Relaxed structures from a DFT study of S substituting for Co at the coincidence interface of Si-terminated CoSi2(111) with Ta-terminated WC-type TaN(0001)

They can include metastable forms and reference structures, such as a clean host or a free molecule. Learned potentials proposed many of the starting structures, and made any amorphous part.

A periodic cell (Co34N36SSi70Ta48), relaxed in r2SCAN with the first 45 atoms held:
189
Lattice="9.3964 3.255 0 -7.5171 6.51 0 -0.1639 0.9145 26.5371" pbc="T T T"
Si 1.687 0.742 0.128
Si -0.131 4.011 0.103
Si 3.576 4.045 0.129
Si 7.318 3.988 0.099
Si -3.946 4.058 0.101
Si -2.024 7.272 0.135
Si 1.707 7.274 0.096
N 1.868 2.199 21.622
N -0.972 2.737 21.575
N 6.531 3.838 21.599
N 3.727 4.382 21.619
N 0.939 4.903 21.608
N -1.88 5.462 21.583
N -4.708 6.033 21.604
N 5.61 6.568 21.572
N -2.832 8.194 21.626
N 2.803 7.103 21.67
N -0.011 7.632 21.677
N 1.852 9.805 21.669
Ta 0.573 3.221 23.025
Ta 5.259 4.99 23.018
Ta -3.072 6.56 23.031
Ta -2.212 3.837 23.082
Ta 8.086 4.396 23.073
Ta 2.438 5.461 23.113
Ta -0.325 5.97 23.085
Ta -5.94 7.055 23.11
Ta 4.397 7.661 23.074
Ta -1.253 8.77 23.114
Ta 3.425 2.756 23.169
Ta 1.547 8.18 23.328
Si 5.187 3.729 25.204
Si 1.699 3.808 25.207
Si 3.328 7.011 25.234
Si -0.369 7.232 25.238
Si -4.138 7.261 25.209
Si 1.672 10.322 25.232
Si -2.219 3.852 25.54
Co -0.35 2.758 25.626
Co -2.204 6.015 25.647
Co 5.301 6.028 25.629
Co -5.937 5.936 25.697
Co 1.456 6.027 25.702
Co -0.284 9.345 25.703
Co 3.421 2.764 26.134
Si -0.199 1.845 1.562
Si -5.832 5.1 1.575
Si -2.064 5.111 1.57
Si 1.677 5.11 1.577
Si 5.439 5.122 1.565
Si -0.186 8.37 1.579
Si 3.558 1.857 1.784
Co -3.95 4.027 2.336
Co -0.203 4.015 2.329
Co 7.315 4.035 2.33
Co 1.682 7.276 2.337
Co 1.647 0.747 2.366
Co 3.562 4.067 2.368
Co -2.043 7.264 2.372
Si -2.084 2.944 3.136
Si 1.666 2.944 3.13
Si 5.446 2.951 3.131
Si -3.957 6.186 3.139
Si -0.179 6.173 3.136
Si 3.561 6.223 3.138
Si 1.653 9.438 3.126
Si -3.987 4.031 4.647
Si -0.238 4.025 4.635
Si 7.289 4.041 4.64
Si 1.649 7.28 4.646
Si 1.655 0.771 4.661
Si 3.525 4.035 4.663
Si -2.101 7.293 4.666
Co 1.641 2.943 5.403
Co -2.122 2.951 5.432
Co 5.411 2.962 5.41
Co -3.976 6.203 5.422
Co -0.234 6.19 5.417
Co 3.525 6.2 5.424
Co 1.645 9.456 5.401
Si -0.234 8.369 6.147
Si 3.529 8.374 6.145
Si -0.24 1.86 6.161
Si 3.526 1.869 6.157
Si -2.112 5.116 6.203
Si 1.641 5.109 6.167
Si 5.397 5.122 6.21
Si 1.594 2.942 7.673
Si -2.182 2.965 7.706
Si 5.379 2.983 7.683
Si -3.983 6.224 7.7
Si -0.257 6.21 7.694
Si 3.501 6.181 7.702
Si 1.629 9.451 7.678
Co 3.505 1.916 8.447
Co -0.273 8.385 8.434
Co 3.541 8.351 8.434
Co -0.319 1.864 8.464
Co 1.611 5.1 8.474
Co -2.12 5.119 8.552
Co 5.361 5.123 8.558
Si -5.902 7.289 9.075
Si -0.255 4.014 9.2
Si -2.158 7.33 9.222
Si 1.631 7.3 9.156
Si -4.016 4.029 9.286
Si 3.477 4.048 9.294
Si 7.224 4.023 9.26
Si -0.291 8.426 10.617
Si -0.368 1.851 10.705
Si 3.44 1.881 10.681
Si -2.286 5.245 10.739
Si 1.638 5.189 10.698
Si 3.529 8.373 10.681
Si 5.308 5.102 10.823
Co -5.988 7.3 11.293
Co 1.651 7.328 11.43
Co -2.222 7.325 11.576
Co 7.09 3.882 11.801
Co -3.888 4.003 11.789
Co 3.334 4.134 11.812
Si -2.069 2.77 12.104
Si 5.126 2.95 12.175
Si -4.256 6.259 12.211
Si 3.521 6.359 12.19
Si 1.669 9.513 12.204
Si 1.703 2.69 12.291
Si -0.223 6.923 12.386
S -0.386 4.54 12.642
Ta 5.334 4.947 14.153
Ta 8.117 4.358 14.316
Ta -5.964 7.126 14.255
Ta 4.417 7.67 14.341
Ta -1.24 8.681 14.339
Ta 3.446 2.786 14.354
Ta -2.171 3.873 14.39
Ta 2.521 5.452 14.383
Ta -3.099 6.593 14.422
Ta 1.564 8.111 14.352
Ta 0.605 3.312 14.493
Ta -0.319 5.941 14.582
N 1.887 2.206 15.832
N 6.566 3.844 15.76
N 3.762 4.388 15.796
N -4.702 6.028 15.808
N 5.626 6.559 15.782
N 2.832 7.08 15.826
N -2.814 8.197 15.849
N 1.871 9.791 15.784
N -0.963 2.742 15.865
N 0.954 4.912 15.946
N -1.898 5.471 15.928
N 0.007 7.634 15.877
Ta 5.32 4.925 17.227
Ta 3.445 2.755 17.273
Ta 0.621 3.283 17.316
Ta -2.208 3.832 17.288
Ta 8.134 4.374 17.256
Ta 2.511 5.469 17.296
Ta -3.145 6.559 17.295
Ta -5.962 7.089 17.256
Ta 4.376 7.64 17.261
Ta 1.565 8.182 17.285
Ta -1.257 8.729 17.276
Ta -0.316 6.012 17.352
N 1.877 2.2 18.729
N -0.958 2.74 18.728
N 6.564 3.84 18.708
N 3.753 4.381 18.719
N -1.894 5.465 18.744
N -4.716 6.012 18.72
N 5.62 6.55 18.707
N 2.809 7.101 18.741
N -2.827 8.189 18.733
N 1.868 9.801 18.73
N 0.941 4.921 18.752
N -0.002 7.649 18.755
Ta 3.432 2.755 20.191
Ta 0.616 3.289 20.176
Ta -2.21 3.837 20.166
Ta 8.123 4.371 20.174
Ta 5.306 4.924 20.151
Ta 2.497 5.471 20.197
Ta -0.317 6.011 20.202
Ta -3.147 6.558 20.173
Ta -5.969 7.092 20.186
Ta 4.366 7.646 20.175
Ta 1.553 8.181 20.236
Ta -1.266 8.722 20.192

A periodic cell (Co34N36SSi70Ta48), relaxed in r2SCAN with the first 45 atoms held:
189
Lattice="9.3964 3.255 0 -7.5171 6.51 0 -0.1639 0.9145 26.5371" pbc="T T T"
Si 1.687 0.742 0.128
Si -0.131 4.011 0.103
Si 3.576 4.045 0.129
Si 7.318 3.988 0.099
Si -3.946 4.058 0.101
Si -2.024 7.272 0.135
Si 1.707 7.274 0.096
N 1.868 2.199 21.622
N -0.972 2.737 21.575
N 6.531 3.838 21.599
N 3.727 4.382 21.619
N 0.939 4.903 21.608
N -1.88 5.462 21.583
N -4.708 6.033 21.604
N 5.61 6.568 21.572
N -2.832 8.194 21.626
N 2.803 7.103 21.67
N -0.011 7.632 21.677
N 1.852 9.805 21.669
Ta 0.573 3.221 23.025
Ta 5.259 4.99 23.018
Ta -3.072 6.56 23.031
Ta -2.212 3.837 23.082
Ta 8.086 4.396 23.073
Ta 2.438 5.461 23.113
Ta -0.325 5.97 23.085
Ta -5.94 7.055 23.11
Ta 4.397 7.661 23.074
Ta -1.253 8.77 23.114
Ta 3.425 2.756 23.169
Ta 1.547 8.18 23.328
Si 5.187 3.729 25.204
Si 1.699 3.808 25.207
Si 3.328 7.011 25.234
Si -0.369 7.232 25.238
Si -4.138 7.261 25.209
Si 1.672 10.322 25.232
Si -2.219 3.852 25.54
Co -0.35 2.758 25.626
Co -2.204 6.015 25.647
Co 5.301 6.028 25.629
Co -5.937 5.936 25.697
Co 1.456 6.027 25.702
Co -0.284 9.345 25.703
Co 3.421 2.764 26.134
Si -0.212 1.858 1.563
Si -5.846 5.115 1.58
Si -2.077 5.123 1.571
Si 1.667 5.124 1.581
Si 5.424 5.132 1.564
Si -0.201 8.382 1.583
Si 3.538 1.874 1.785
Co -3.966 4.041 2.334
Co -0.214 4.032 2.335
Co 7.299 4.048 2.329
Co 1.665 7.293 2.34
Co 1.629 0.765 2.371
Co 3.547 4.08 2.371
Co -2.061 7.277 2.372
Si -2.099 2.959 3.123
Si 1.65 2.962 3.143
Si 5.427 2.964 3.131
Si -3.977 6.202 3.135
Si -0.197 6.193 3.137
Si 3.542 6.239 3.136
Si 1.632 9.456 3.134
Si -4.03 4.061 4.644
Si -0.271 4.064 4.644
Si 7.255 4.072 4.638
Si 1.607 0.819 4.668
Si 3.496 4.064 4.665
Si -2.139 7.317 4.669
Si 1.612 7.318 4.653
Co -2.157 2.985 5.412
Co 1.604 2.998 5.428
Co 5.381 2.986 5.411
Co -4.032 6.238 5.414
Co -0.266 6.228 5.427
Co 3.483 6.228 5.421
Co 1.6 9.497 5.414
Si 3.488 1.904 6.145
Si 3.484 8.408 6.145
Si -0.282 1.911 6.166
Si -2.162 5.152 6.178
Si 1.6 5.157 6.214
Si 5.367 5.151 6.186
Si -0.277 8.407 6.18
Si -2.219 3.018 7.692
Si 1.535 3.034 7.703
Si 5.343 3.009 7.686
Si -0.34 6.241 7.697
Si 3.47 6.206 7.686
Si -4.066 6.272 7.69
Si 1.562 9.55 7.68
Co 3.435 1.978 8.427
Co 3.447 8.376 8.446
Co -0.366 1.952 8.489
Co -2.197 5.179 8.505
Co 5.323 5.161 8.523
Co -0.308 8.419 8.505
Co 1.547 5.191 8.592
Si 1.565 7.36 8.987
Si -5.957 7.353 9.071
Si -4.049 4.069 9.235
Si -2.257 7.358 9.2
Si -0.365 4.101 9.291
Si 3.443 4.103 9.279
Si 7.192 4.093 9.264
Si 3.586 8.501 10.621
Si -0.358 1.974 10.724
Si 3.352 1.987 10.682
Si -0.52 8.519 10.693
Si 1.492 5.003 10.785
Si -2.26 5.201 10.758
Si 5.29 5.178 10.781
Co -6.005 7.333 11.291
Co -2.336 7.459 11.532
Co -4.074 4.096 11.638
Co 7.132 3.99 11.719
S 1.503 7.557 11.684
Co -0.337 4.186 11.825
Co 3.333 4.229 11.789
Si -2.176 2.85 12.174
Si 5.138 3.067 12.158
Si -4.27 6.311 12.214
Si -0.695 6.355 12.249
Si 1.589 2.82 12.261
Si 3.521 6.341 12.314
Si 1.66 9.789 12.293
Ta 5.348 4.917 14.204
Ta -5.963 7.119 14.248
Ta 3.456 2.749 14.311
Ta 4.425 7.677 14.345
Ta 1.597 8.092 14.342
Ta -1.197 8.668 14.302
Ta -2.185 3.899 14.4
Ta 8.093 4.379 14.365
Ta 2.503 5.389 14.423
Ta -3.055 6.573 14.395
Ta 0.567 3.313 14.469
Ta -0.259 5.929 14.544
N 1.884 2.201 15.809
N 6.561 3.82 15.784
N 3.776 4.356 15.802
N -4.686 6.026 15.803
N 5.63 6.547 15.803
N 2.835 7.071 15.826
N -2.792 8.184 15.823
N 1.876 9.787 15.784
N -0.968 2.74 15.874
N 0.971 4.887 15.945
N -1.871 5.474 15.913
N 0.027 7.626 15.868
Ta 5.322 4.915 17.237
Ta -5.953 7.085 17.249
Ta 3.452 2.742 17.259
Ta 0.626 3.274 17.309
Ta -2.202 3.83 17.289
Ta 8.138 4.366 17.267
Ta 2.518 5.458 17.301
Ta -0.306 6.005 17.337
Ta -3.135 6.553 17.283
Ta 4.383 7.634 17.261
Ta 1.573 8.175 17.284
Ta -1.248 8.717 17.268
N 1.882 2.195 18.724
N -0.953 2.737 18.729
N 6.567 3.832 18.711
N 3.757 4.371 18.719
N -1.886 5.463 18.739
N -4.71 6.009 18.716
N 5.624 6.547 18.71
N 2.813 7.096 18.741
N -2.822 8.183 18.726
N 1.873 9.797 18.73
N 0.944 4.916 18.75
N 0.003 7.642 18.75
Ta 3.435 2.751 20.187
Ta 0.619 3.286 20.174
Ta -2.207 3.835 20.165
Ta 8.125 4.368 20.176
Ta 5.308 4.92 20.153
Ta 2.499 5.467 20.196
Ta -0.315 6.008 20.199
Ta -3.143 6.556 20.169
Ta -5.966 7.09 20.183
Ta 4.368 7.644 20.175
Ta 1.555 8.178 20.235
Ta -1.263 8.718 20.19

A periodic cell (Co34N36SSi70Ta48), relaxed in r2SCAN with the first 45 atoms held:
189
Lattice="9.3964 3.255 0 -7.5171 6.51 0 -0.1639 0.9145 26.5371" pbc="T T T"
Si 1.687 0.742 0.128
Si -0.131 4.011 0.103
Si 3.576 4.045 0.129
Si 7.318 3.988 0.099
Si -3.946 4.058 0.101
Si -2.024 7.272 0.135
Si 1.707 7.274 0.096
N 1.868 2.199 21.622
N -0.972 2.737 21.575
N 6.531 3.838 21.599
N 3.727 4.382 21.619
N 0.939 4.903 21.608
N -1.88 5.462 21.583
N -4.708 6.033 21.604
N 5.61 6.568 21.572
N -2.832 8.194 21.626
N 2.803 7.103 21.67
N -0.011 7.632 21.677
N 1.852 9.805 21.669
Ta 0.573 3.221 23.025
Ta 5.259 4.99 23.018
Ta -3.072 6.56 23.031
Ta -2.212 3.837 23.082
Ta 8.086 4.396 23.073
Ta 2.438 5.461 23.113
Ta -0.325 5.97 23.085
Ta -5.94 7.055 23.11
Ta 4.397 7.661 23.074
Ta -1.253 8.77 23.114
Ta 3.425 2.756 23.169
Ta 1.547 8.18 23.328
Si 5.187 3.729 25.204
Si 1.699 3.808 25.207
Si 3.328 7.011 25.234
Si -0.369 7.232 25.238
Si -4.138 7.261 25.209
Si 1.672 10.322 25.232
Si -2.219 3.852 25.54
Co -0.35 2.758 25.626
Co -2.204 6.015 25.647
Co 5.301 6.028 25.629
Co -5.937 5.936 25.697
Co 1.456 6.027 25.702
Co -0.284 9.345 25.703
Co 3.421 2.764 26.134
Si -0.126 1.847 1.567
Si -5.756 5.107 1.579
Si -1.984 5.112 1.569
Si 1.752 5.115 1.577
Si 5.512 5.123 1.563
Si -0.114 8.371 1.577
Si 3.665 1.861 1.79
Co -3.86 4.034 2.332
Co -0.108 4.015 2.337
Co 7.4 4.033 2.329
Co 1.769 7.281 2.334
Co 1.744 0.758 2.365
Co 3.651 4.069 2.371
Co -1.948 7.261 2.379
Si -1.982 2.943 3.121
Si 1.778 2.945 3.142
Si 5.55 2.952 3.144
Si -3.853 6.19 3.142
Si -0.072 6.176 3.135
Si 3.665 6.23 3.126
Si 1.753 9.443 3.122
Si -0.024 4.03 4.645
Si 7.47 4.036 4.638
Si -3.792 4.051 4.642
Si 1.836 7.293 4.64
Si 3.73 4.049 4.668
Si -5.669 7.294 4.669
Si -1.9 7.283 4.672
Co 5.605 2.943 5.428
Co -1.908 2.957 5.404
Co 1.872 2.955 5.43
Co -3.778 6.221 5.431
Co -0.015 6.191 5.42
Co 3.729 6.229 5.405
Co 1.843 9.458 5.401
Si -0.025 1.87 6.132
Si 5.613 5.126 6.143
Si 3.752 1.871 6.228
Si -5.655 5.129 6.169
Si -1.889 5.119 6.182
Si 1.876 5.133 6.185
Si -0.024 8.367 6.168
Si 5.667 2.937 7.705
Si -1.845 2.975 7.686
Si 1.962 3.019 7.693
Si -3.679 6.218 7.696
Si 0.046 6.197 7.694
Si 3.797 6.237 7.684
Si 1.891 9.456 7.667
Co 0.093 1.912 8.434
Co 5.657 5.122 8.432
Co -1.832 5.148 8.51
Co -5.566 5.156 8.492
Co 1.952 5.152 8.51
Co 0.048 8.344 8.485
Co 3.811 1.871 8.613
Si -5.598 7.306 8.967
Si 7.564 4.047 9.074
Si -3.668 4.01 9.216
Si 0.063 4.106 9.22
Si 1.948 7.312 9.241
Si 3.82 4.071 9.274
Si -1.795 7.277 9.303
Si -0.036 2.038 10.603
Si 5.737 5.102 10.69
Si 3.901 8.225 10.672
Si 0.075 8.387 10.724
Si 4.065 1.969 10.803
Si -1.779 5.13 10.774
Si 2.002 5.17 10.76
Co 7.678 4.072 11.296
Co -3.66 3.961 11.598
Co 0.105 4.095 11.6
Co 2.117 7.388 11.64
S -5.613 7.264 11.662
Co 3.847 3.998 11.753
Co -1.817 7.301 11.86
Si 0.279 6.365 12.143
Si -1.706 2.823 12.2
Si 5.88 3.132 12.241
Si 3.905 6.148 12.16
Si 1.944 3.1 12.319
Si -3.611 5.977 12.275
Si 1.767 9.511 12.275
Ta 8.047 4.33 14.27
Ta 5.246 4.917 14.276
Ta 2.419 5.46 14.261
Ta -5.974 7.135 14.298
Ta 4.334 7.676 14.293
Ta 3.439 2.776 14.389
Ta 0.478 3.291 14.367
Ta -2.309 3.877 14.388
Ta -0.438 5.97 14.436
Ta 1.515 8.101 14.387
Ta -3.144 6.62 14.533
Ta -1.297 8.64 14.474
N 1.827 2.221 15.802
N -1.032 2.739 15.817
N 6.515 3.836 15.807
N 3.708 4.393 15.797
N 0.884 4.904 15.833
N -4.765 6.022 15.84
N 5.559 6.562 15.812
N 2.779 7.069 15.803
N 1.833 9.794 15.781
N -1.954 5.461 15.923
N -0.032 7.608 15.898
N -2.863 8.211 15.934
Ta 8.096 4.375 17.249
Ta 5.275 4.929 17.248
Ta 3.393 2.761 17.289
Ta 0.575 3.288 17.265
Ta -2.248 3.83 17.281
Ta 2.46 5.462 17.256
Ta -0.354 6 17.31
Ta -3.186 6.556 17.328
Ta -6.006 7.094 17.263
Ta 4.329 7.636 17.261
Ta 1.527 8.174 17.288
Ta -1.289 8.725 17.316
N 1.84 2.206 18.725
N -0.982 2.742 18.713
N 6.54 3.844 18.719
N 3.715 4.386 18.719
N 0.91 4.918 18.724
N -1.913 5.461 18.741
N -4.75 6.008 18.728
N 5.589 6.552 18.713
N 2.778 7.093 18.732
N 1.839 9.801 18.73
N -0.025 7.636 18.756
N -2.858 8.191 18.751
Ta 3.414 2.756 20.194
Ta 0.6 3.291 20.162
Ta -2.223 3.836 20.163
Ta 8.109 4.372 20.172
Ta 5.289 4.924 20.156
Ta 2.479 5.469 20.186
Ta -0.33 6.007 20.193
Ta -3.16 6.556 20.18
Ta -5.986 7.093 20.188
Ta 4.348 7.643 20.177
Ta 1.539 8.179 20.235
Ta -1.278 8.721 20.201

A periodic cell (Co34N36SSi70Ta48), relaxed in r2SCAN with the first 45 atoms held:
189
Lattice="9.3964 3.255 0 -7.5171 6.51 0 -0.1639 0.9145 26.5371" pbc="T T T"
Si 1.687 0.742 0.128
Si -0.131 4.011 0.103
Si 3.576 4.045 0.129
Si 7.318 3.988 0.099
Si -3.946 4.058 0.101
Si -2.024 7.272 0.135
Si 1.707 7.274 0.096
N 1.868 2.199 21.622
N -0.972 2.737 21.575
N 6.531 3.838 21.599
N 3.727 4.382 21.619
N 0.939 4.903 21.608
N -1.88 5.462 21.583
N -4.708 6.033 21.604
N 5.61 6.568 21.572
N -2.832 8.194 21.626
N 2.803 7.103 21.67
N -0.011 7.632 21.677
N 1.852 9.805 21.669
Ta 0.573 3.221 23.025
Ta 5.259 4.99 23.018
Ta -3.072 6.56 23.031
Ta -2.212 3.837 23.082
Ta 8.086 4.396 23.073
Ta 2.438 5.461 23.113
Ta -0.325 5.97 23.085
Ta -5.94 7.055 23.11
Ta 4.397 7.661 23.074
Ta -1.253 8.77 23.114
Ta 3.425 2.756 23.169
Ta 1.547 8.18 23.328
Si 5.187 3.729 25.204
Si 1.699 3.808 25.207
Si 3.328 7.011 25.234
Si -0.369 7.232 25.238
Si -4.138 7.261 25.209
Si 1.672 10.322 25.232
Si -2.219 3.852 25.54
Co -0.35 2.758 25.626
Co -2.204 6.015 25.647
Co 5.301 6.028 25.629
Co -5.937 5.936 25.697
Co 1.456 6.027 25.702
Co -0.284 9.345 25.703
Co 3.421 2.764 26.134
Si -0.181 1.819 1.56
Si -2.042 5.084 1.566
Si 1.696 5.083 1.575
Si 5.457 5.091 1.559
Si -0.167 8.345 1.575
Si 3.583 8.328 1.572
Si 3.582 1.813 1.783
Co -3.925 3.994 2.326
Co -0.178 3.984 2.333
Co 7.336 4.005 2.327
Co 1.702 7.245 2.332
Co 1.667 0.714 2.364
Co 3.583 4.023 2.358
Co -2.017 7.231 2.37
Si -2.056 2.907 3.126
Si 1.693 2.902 3.127
Si 5.472 2.913 3.127
Si -3.93 6.147 3.121
Si -0.154 6.139 3.132
Si 3.587 6.184 3.109
Si 1.673 9.402 3.123
Si -3.935 3.964 4.629
Si -0.189 3.956 4.642
Si 3.577 3.953 4.648
Si 7.334 3.97 4.634
Si 1.695 7.213 4.637
Si -5.824 7.206 4.654
Si -2.051 7.221 4.662
Co -2.073 2.879 5.422
Co 1.695 2.859 5.404
Co 5.465 2.885 5.406
Co -3.927 6.13 5.394
Co -0.182 6.124 5.418
Co 3.584 6.119 5.376
Co 1.684 9.38 5.4
Si -0.194 1.784 6.149
Si 1.7 5.033 6.124
Si 3.582 8.291 6.104
Si 3.585 1.784 6.156
Si -2.058 5.038 6.189
Si 5.455 5.042 6.186
Si -0.186 8.292 6.172
Si 3.587 6.08 7.646
Si 1.683 2.815 7.674
Si -2.099 2.859 7.704
Si 5.46 2.863 7.671
Si -3.908 6.109 7.666
Si -0.202 6.092 7.699
Si 1.68 9.347 7.671
Co 1.708 4.986 8.405
Co 3.618 8.24 8.375
Co -0.241 1.753 8.454
Co 3.618 1.76 8.46
Co -2.076 5.01 8.523
Co 5.435 5.015 8.534
Co -0.22 8.27 8.484
Si -5.827 7.174 9.058
Si 1.704 7.194 9.058
Si -0.188 3.925 9.222
Si 3.563 3.907 9.175
Si -3.929 3.932 9.282
Si 7.312 3.902 9.261
Si -2.051 7.143 9.302
Si 1.65 5.045 10.603
Si 3.617 8.312 10.579
Si -0.235 1.734 10.674
Si 5.538 5.038 10.734
Si -3.895 8.151 10.677
Si -2.063 4.96 10.796
Si -0.256 8.253 10.754
Co -5.822 7.178 11.288
Co 1.729 7.268 11.277
Co -0.115 3.946 11.589
Co -3.868 3.788 11.792
Co 7.126 3.808 11.8
Co -2.062 7.009 11.868
Si 0.029 6.169 12.047
Si 5.184 2.761 12.065
Si -1.906 2.696 12.221
Si 1.743 9.447 12.167
Si 1.544 2.537 12.281
Si -4.182 6.012 12.266
Si 3.452 6.632 12.342
S 3.333 4.292 12.525
Ta 5.355 4.961 14.209
Ta 8.134 4.364 14.343
Ta -5.951 7.102 14.253
Ta -1.234 8.723 14.328
Ta 3.417 2.788 14.401
Ta 0.538 3.361 14.421
Ta -2.212 3.893 14.398
Ta -3.096 6.606 14.442
Ta 4.433 7.667 14.423
Ta 1.569 8.121 14.352
Ta 2.453 5.478 14.46
Ta -0.373 6.026 14.454
N 1.851 2.226 15.818
N -0.975 2.759 15.845
N 6.565 3.862 15.781
N 3.745 4.403 15.831
N -4.712 6.041 15.836
N 5.633 6.553 15.832
N 1.871 9.8 15.797
N 0.919 4.938 15.91
N -1.915 5.494 15.912
N 2.815 7.108 15.863
N -0.009 7.653 15.866
N -2.824 8.221 15.855
Ta 5.311 4.934 17.25
Ta 3.428 2.768 17.284
Ta 0.607 3.301 17.293
Ta -2.211 3.847 17.29
Ta 8.129 4.387 17.262
Ta 2.492 5.48 17.311
Ta -0.331 6.026 17.318
Ta -3.155 6.574 17.302
Ta -5.972 7.106 17.261
Ta 4.367 7.649 17.289
Ta 1.552 8.194 17.29
Ta -1.266 8.74 17.276
N 1.864 2.212 18.729
N -0.961 2.751 18.726
N 6.559 3.848 18.714
N 3.743 4.388 18.729
N 0.925 4.931 18.745
N -1.895 5.475 18.74
N -4.723 6.022 18.729
N 5.617 6.558 18.72
N -2.834 8.198 18.737
N 1.861 9.81 18.735
N 2.798 7.11 18.752
N -0.011 7.653 18.75
Ta 3.427 2.759 20.193
Ta 0.611 3.295 20.171
Ta -2.211 3.842 20.166
Ta 8.12 4.376 20.175
Ta 5.302 4.927 20.158
Ta 2.49 5.475 20.199
Ta -0.321 6.015 20.196
Ta -3.149 6.563 20.174
Ta -5.974 7.098 20.188
Ta 4.362 7.65 20.183
Ta 1.548 8.185 20.237
Ta -1.269 8.726 20.192

A periodic cell (Co34N36SSi70Ta48), relaxed in r2SCAN with the first 45 atoms held:
189
Lattice="9.3964 3.255 0 -7.5171 6.51 0 -0.1639 0.9145 26.5371" pbc="T T T"
Si 1.687 0.742 0.128
Si -0.131 4.011 0.103
Si 3.576 4.045 0.129
Si 7.318 3.988 0.099
Si -3.946 4.058 0.101
Si -2.024 7.272 0.135
Si 1.707 7.274 0.096
N 1.868 2.199 21.622
N -0.972 2.737 21.575
N 6.531 3.838 21.599
N 3.727 4.382 21.619
N 0.939 4.903 21.608
N -1.88 5.462 21.583
N -4.708 6.033 21.604
N 5.61 6.568 21.572
N -2.832 8.194 21.626
N 2.803 7.103 21.67
N -0.011 7.632 21.677
N 1.852 9.805 21.669
Ta 0.573 3.221 23.025
Ta 5.259 4.99 23.018
Ta -3.072 6.56 23.031
Ta -2.212 3.837 23.082
Ta 8.086 4.396 23.073
Ta 2.438 5.461 23.113
Ta -0.325 5.97 23.085
Ta -5.94 7.055 23.11
Ta 4.397 7.661 23.074
Ta -1.253 8.77 23.114
Ta 3.425 2.756 23.169
Ta 1.547 8.18 23.328
Si 5.187 3.729 25.204
Si 1.699 3.808 25.207
Si 3.328 7.011 25.234
Si -0.369 7.232 25.238
Si -4.138 7.261 25.209
Si 1.672 10.322 25.232
Si -2.219 3.852 25.54
Co -0.35 2.758 25.626
Co -2.204 6.015 25.647
Co 5.301 6.028 25.629
Co -5.937 5.936 25.697
Co 1.456 6.027 25.702
Co -0.284 9.345 25.703
Co 3.421 2.764 26.134
Si -0.13 1.811 1.565
Si -5.764 5.067 1.574
Si -1.989 5.075 1.566
Si 1.749 5.074 1.577
Si 5.511 5.08 1.563
Si -0.114 8.33 1.58
Si 3.657 1.801 1.785
Co -3.869 3.986 2.325
Co -0.113 3.975 2.332
Co 7.4 3.987 2.33
Co 1.768 7.231 2.34
Co 1.732 0.707 2.363
Co 3.651 4.012 2.367
Co -1.949 7.213 2.38
Si -1.986 2.894 3.109
Si 1.77 2.89 3.127
Si 5.551 2.892 3.146
Si -3.859 6.134 3.131
Si 3.663 6.168 3.123
Si 1.749 9.385 3.131
Si -0.076 6.124 3.15
Si -3.808 3.944 4.628
Si -0.044 3.943 4.638
Si 7.471 3.934 4.637
Si 1.839 7.177 4.647
Si 3.732 3.924 4.665
Si -5.689 7.176 4.655
Si -1.911 7.184 4.672
Co 1.854 2.84 5.402
Co 5.622 2.835 5.436
Co -1.933 2.861 5.386
Co -3.795 6.103 5.41
Co -0.026 6.101 5.444
Co 3.737 6.088 5.408
Co 1.833 9.332 5.416
Si -0.04 1.764 6.081
Si 3.737 1.75 6.173
Si -1.907 5.017 6.173
Si 1.86 5.004 6.156
Si 5.62 5.004 6.185
Si -0.02 8.249 6.232
Si 3.741 8.25 6.157
Si -1.871 2.845 7.653
Si 1.933 2.808 7.679
Si 5.662 2.783 7.699
Si 3.816 6.034 7.687
Si -3.727 6.059 7.685
Si 0.024 6.074 7.726
Si 1.934 9.236 7.683
Co 0.015 1.679 8.348
Co 1.94 4.989 8.445
Co 3.839 1.712 8.496
Co 5.694 4.948 8.533
Co -1.87 4.982 8.501
Co 3.829 8.167 8.473
Co 0.038 8.227 8.621
Si 7.575 3.892 8.97
Si 0.046 3.874 9.08
Si -5.59 7.113 9.073
Si 3.783 3.862 9.245
Si -3.682 3.867 9.29
Si -1.847 7.108 9.324
Si 1.955 7.115 9.273
Si 0.199 1.702 10.535
Si 1.997 4.951 10.702
Si 5.603 4.977 10.742
Si 3.876 8.129 10.718
Si -3.694 8.154 10.742
Si -1.784 4.94 10.773
Si 0.07 7.954 10.826
Co 0.163 3.76 11.288
Co -5.578 7.072 11.309
Co 3.81 3.903 11.653
S 7.718 3.915 11.693
Co 1.996 7.145 11.699
Co -3.576 3.721 11.769
Co -1.72 7.043 11.866
Si 1.919 2.647 12.196
Si -1.54 2.878 12.245
Si 0.266 5.774 12.194
Si -3.81 5.938 12.189
Si 3.856 6.053 12.182
Si 2.204 9.289 12.294
Si 5.328 2.647 12.374
Ta 0.481 3.364 14.272
Ta 8.083 4.35 14.322
Ta 5.256 4.934 14.256
Ta 2.398 5.492 14.299
Ta -5.955 7.168 14.279
Ta 4.334 7.686 14.277
Ta 3.396 2.826 14.379
Ta -2.33 3.893 14.408
Ta 1.492 8.153 14.429
Ta -0.442 6.077 14.505
Ta -3.141 6.639 14.464
Ta -1.263 8.698 14.518
N 1.819 2.256 15.789
N -1.018 2.769 15.795
N 6.531 3.873 15.839
N 3.708 4.423 15.804
N 0.874 4.942 15.835
N -4.758 6.038 15.812
N 5.55 6.571 15.803
N 2.767 7.1 15.822
N 1.835 9.824 15.806
N -1.959 5.486 15.92
N -2.871 8.234 15.907
N -0.028 7.65 15.95
Ta 0.576 3.312 17.248
Ta 3.391 2.782 17.28
Ta -2.248 3.851 17.28
Ta 8.1 4.401 17.263
Ta 5.274 4.947 17.252
Ta 2.46 5.483 17.263
Ta -0.359 6.02 17.328
Ta -3.189 6.576 17.309
Ta -6.002 7.117 17.252
Ta 4.329 7.656 17.256
Ta 1.53 8.199 17.311
Ta -1.296 8.747 17.331
N 1.839 2.222 18.718
N -0.979 2.761 18.714
N 6.539 3.861 18.726
N 3.715 4.399 18.721
N 0.909 4.93 18.727
N -1.919 5.475 18.742
N -4.748 6.023 18.722
N 5.589 6.567 18.712
N 2.781 7.108 18.738
N -2.863 8.202 18.749
N 1.844 9.82 18.737
N -0.026 7.652 18.769
Ta 3.413 2.764 20.192
Ta 0.6 3.298 20.16
Ta -2.223 3.844 20.162
Ta 8.11 4.381 20.175
Ta 5.288 4.932 20.158
Ta 2.479 5.477 20.188
Ta -0.33 6.014 20.197
Ta -3.162 6.563 20.176
Ta -5.984 7.101 20.185
Ta 4.35 7.652 20.175
Ta 1.54 8.187 20.241
Ta -1.28 8.728 20.204
